Relaxed crystal structures

NaSc(CO3)2 (R-3), relaxed in HSE06:
{"group": "R-3", "cell": {"a": 4.877, "c": 16.4}, "sites": [["Na", "3a", 0, 0, 0], ["Sc", "3b", 0, 0, 0.5], ["C", "6c", 0, 0, 0.2408], ["O", "18f", 0.0378, 0.2788, 0.2414]]}

NaAl(CO3)2 (R-3), relaxed in HSE06:
{"group": "R-3", "cell": {"a": 4.628, "c": 15.944}, "sites": [["Na", "3a", 0, 0, 0], ["Al", "3b", 0, 0, 0.5], ["C", "6c", 0, 0, 0.2343], ["O", "18f", 0.247, -0.0505, 0.2359]]}

BeCO3 (R3), relaxed in HSE06:
{"group": "R3", "cell": {"a": 4.496, "c": 11.111}, "sites": [["C", "3a", 0, 0, 0], ["Be", "3a", 0, 0, 0.6646], ["O", "9b", 0.2971, 0.0308, -0.0003]]}

BeCO3 (P21), relaxed in HSE06:
{"group": "P2_1", "cell": {"a": 4.494, "b": 5.27, "c": 4.549, "beta": 121.44}, "sites": [["Be", "2a", 0.1856, 0.25, 0.1562], ["C", "2a", 0.5208, 0.1539, 0.8379], ["O", "2a", 0.8325, 0.0798, 0.8971], ["O", "2a", 0.4909, 0.1694, 0.097], ["O", "2a", 0.2787, 0.1974, 0.5394]]}

NaBC2O6 (P-4m2), relaxed in HSE06:
{"group": "P-4m2", "cell": {"a": 4.673, "c": 5.157}, "sites": [["Na", "1a", 0, 0, 0], ["B", "1c", 0.5, 0.5, 0.5], ["C", "2g", 0, 0.5, 0.4854], ["O", "2g", 0, 0.5, 0.7224], ["O", "4k", 0.2336, 0.5, 0.3426]]}
